Relaxed point defects in MnNi7 (Fm-3m)

Each is one defect in a periodic cell, named by the atoms that it adds and removes. Nearby atoms may have rearranged, and its site needn't be the most stable one. Unless it was free, the lattice is the bulk crystal's, which may come from another functional.

One interstitial Ni atom (Mn8Ni57, net moment 70.5 μB), relaxed in r2SCAN with the lattice free:
65
Lattice="-7.1149 0.0074 7.0869 0 7.0944 7.0944 0 7.0795 -7.0795" pbc="T T T"
Ni -0.022 7.057 -3.552
Ni -0.033 5.305 -1.764
Ni -1.723 6.862 -1.78
Ni -2.588 8.848 -1.76
Ni -0.067 8.848 -1.76
Ni -0.043 3.553 0.024
Ni -1.822 5.292 0.027
Ni -3.59 7.117 -0.028
Mn -0.025 7.063 0.025
Ni -0.022 10.64 0.031
Ni -5.458 8.869 0.227
Ni -1.723 8.869 0.227
Ni -0.033 1.765 1.776
Ni -1.822 3.556 1.763
Ni -3.59 5.309 1.78
Ni -0.034 5.309 1.78
Ni -5.358 7.062 1.797
Ni -1.822 7.062 1.797
Ni -3.59 8.851 1.821
Ni -0.033 8.852 1.783
Ni -1.822 10.645 1.808
Ni -0.032 12.396 1.787
Ni -1.723 1.749 3.333
Mn -0.025 3.554 3.534
Ni -5.358 5.326 3.533
Ni -1.822 5.326 3.533
Ni -0.043 7.064 3.535
Mn -0.041 10.641 3.542
Ni -1.822 12.375 3.538
Mn -3.59 0.032 3.583
Ni -3.59 3.501 3.588
Mn -3.59 7.09 3.561
Ni -5.38 8.851 3.564
Ni -1.801 8.851 3.564
Ni -3.59 10.618 3.564
Ni -4.592 1.769 5.319
Ni -5.458 3.756 5.34
Ni -1.723 3.756 5.34
Ni -0.033 5.312 5.323
Ni -3.59 5.35 5.322
Ni -5.38 7.093 5.322
Ni -1.801 7.093 5.322
Ni -3.59 8.856 5.327
Ni -5.38 10.618 5.331
Ni -1.801 10.618 5.331
Ni -3.59 12.361 5.331
Ni -5.458 13.956 5.314
Mn -3.59 3.506 7.056
Ni -5.358 5.337 7.116
Ni -1.822 5.337 7.116
Ni -3.59 7.093 7.089
Mn -0.041 7.071 7.112
Ni -5.38 8.86 7.089
Ni -1.801 8.86 7.089
Mn -3.59 10.621 7.092
Ni -5.358 12.386 7.121
Ni -5.358 7.067 8.846
Ni -1.822 7.067 8.846
Ni -3.59 8.86 8.832
Ni -5.358 3.565 8.887
Ni -3.59 5.316 8.867
Ni -5.358 10.65 8.857
Ni -5.458 8.843 10.427
Ni -5.358 5.295 10.618
Ni -7.114 8.863 12.414
